Relaxed structures from a DFT study of the fcc Cu(111) / 3 atomic planes of N-terminated rock-salt TiN(111) / fcc Cu(111) junction

They can include metastable forms and reference structures, such as a clean host or a free molecule. Learned potentials proposed many of the starting structures, and made any amorphous part.

One of the parted halves (Cu65), relaxed in r2SCAN with the first 26 atoms held:
65
Lattice="9.0703 0 0 -4.5351 7.8551 0 0 0 35" pbc="T T F"
Cu 2.674 0.377 26.406
Cu 0.232 0.981 26.406
Cu 6.861 1.586 26.406
Cu 4.419 2.19 26.406
Cu 1.977 2.794 26.406
Cu -0.465 3.398 26.406
Cu 6.163 4.003 26.406
Cu 3.721 4.607 26.406
Cu 1.279 5.211 26.406
Cu -1.163 5.815 26.406
Cu -3.605 6.419 26.406
Cu 3.023 7.024 26.406
Cu 0.581 7.628 26.406
Cu 7.907 0.579 28.478
Cu 5.465 1.183 28.478
Cu 3.023 1.787 28.478
Cu 0.581 2.391 28.478
Cu 7.209 2.995 28.478
Cu 4.767 3.6 28.478
Cu 2.325 4.204 28.478
Cu -0.117 4.808 28.478
Cu -2.559 5.412 28.478
Cu 4.07 6.017 28.478
Cu 1.628 6.621 28.478
Cu -0.814 7.225 28.478
Cu -3.256 7.829 28.478
Cu 2.67 0.372 20.224
Cu 0.228 0.976 20.225
Cu 6.857 1.579 20.226
Cu 4.415 2.184 20.225
Cu 1.973 2.788 20.225
Cu -0.469 3.393 20.225
Cu 6.158 3.996 20.228
Cu 3.717 4.601 20.227
Cu 1.274 5.205 20.225
Cu -1.167 5.809 20.222
Cu -3.61 6.414 20.227
Cu 3.019 7.018 20.226
Cu 0.576 7.622 20.222
Cu 7.906 0.574 22.278
Cu 5.464 1.179 22.275
Cu 3.021 1.783 22.276
Cu 0.58 2.389 22.277
Cu 7.208 2.991 22.277
Cu 4.764 3.596 22.277
Cu 2.322 4.2 22.276
Cu -0.12 4.805 22.275
Cu -2.561 5.409 22.276
Cu 4.068 6.013 22.278
Cu 1.624 6.617 22.276
Cu -0.817 7.222 22.274
Cu -3.259 7.828 22.277
Cu 6.509 0.174 24.342
Cu 4.068 0.778 24.34
Cu 1.626 1.383 24.342
Cu -0.816 1.987 24.342
Cu 5.811 2.591 24.342
Cu 3.368 3.195 24.342
Cu 0.927 3.801 24.342
Cu -1.515 4.404 24.342
Cu 5.114 5.008 24.342
Cu 2.672 5.612 24.342
Cu 0.229 6.217 24.341
Cu -2.212 6.821 24.341
Cu 4.416 7.425 24.343
